Relaxed surfaces of SiB3N4 (R-3m)

Miller indices refer to the conventional cell with roughly a = 5.1 Å, c = 22.1 Å. A slab's termination, or an adsorbate's site, needn't be the most stable one. Unless it was free, the lattice is the bulk crystal's, which may come from another functional.

A (0001) slab (12 B, 16 N and 4 Si atoms), relaxed in r2SCAN:
32
Lattice="5.164 0 0 -2.582 4.4721 0 0 0 24.3652" pbc="T T F"
N 2.582 1.491 6.905
N 0 1.57 6.869
B -1.277 2.244 6.858
B 1.277 2.244 6.858
N -1.222 3.687 6.869
N 1.222 3.687 6.869
B 0 4.456 6.858
Si 0 0 7.508
Si 0 0 9.873
B 2.582 0.015 10.525
N 1.359 0.785 10.513
N 3.805 0.785 10.513
B 1.304 2.229 10.525
B 3.86 2.229 10.525
N 2.582 2.902 10.513
N 0 2.981 10.472
B 1.304 0.753 13.84
B 3.86 0.753 13.84
B 2.582 2.967 13.84
N 0 0 13.893
N 2.582 0.079 13.852
N 1.359 2.197 13.852
N 3.805 2.197 13.852
Si 0 2.981 14.493
Si 0 2.981 16.857
B 1.277 0.737 17.507
B 3.887 0.737 17.507
N 0 1.412 17.496
N 2.582 1.491 17.46
B 2.582 2.997 17.507
N -1.36 3.766 17.496
N 1.36 3.766 17.496
